Relaxed crystal structures

DyCu4In (F-43m), relaxed in r2SCAN:
{"group": "F-43m", "cell": {"a": 7.166}, "sites": [["Dy", "4a", 0, 0, 0], ["Cu", "16e", 0.6246, 0.6246, 0.6246], ["In", "4c", 0.25, 0.25, 0.25]]}

YMgNi4 (F-43m), relaxed in PBEsol:
{"group": "F-43m", "cell": {"a": 6.904}, "sites": [["Y", "4a", 0, 0, 0], ["Mg", "4c", 0.25, 0.25, 0.25], ["Ni", "16e", 0.6239, 0.6239, 0.6239]]}

ErCu4Cd (F-43m), relaxed in r2SCAN:
{"group": "F-43m", "cell": {"a": 7.109}, "sites": [["Er", "4a", 0, 0, 0], ["Cu", "16e", 0.6241, 0.6241, 0.6241], ["Cd", "4c", 0.25, 0.25, 0.25]]}

NdMgNi4 (F-43m), relaxed in r2SCAN:
{"group": "F-43m", "cell": {"a": 7.02}, "sites": [["Nd", "4a", 0, 0, 0], ["Mg", "4c", 0.25, 0.25, 0.25], ["Ni", "16e", 0.6233, 0.6233, 0.6233]]}

TmNi4Cd (F-43m), relaxed in r2SCAN:
{"group": "F-43m", "cell": {"a": 6.91}, "sites": [["Tm", "4a", 0, 0, 0], ["Ni", "16e", 0.6241, 0.6241, 0.6241], ["Cd", "4c", 0.25, 0.25, 0.25]]}

ErMnNi4 (F-43m), relaxed in r2SCAN:
{"group": "F-43m", "cell": {"a": 6.846}, "sites": [["Er", "4a", 0, 0, 0], ["Mn", "4c", 0.25, 0.25, 0.25], ["Ni", "16e", 0.624, 0.624, 0.624]]}
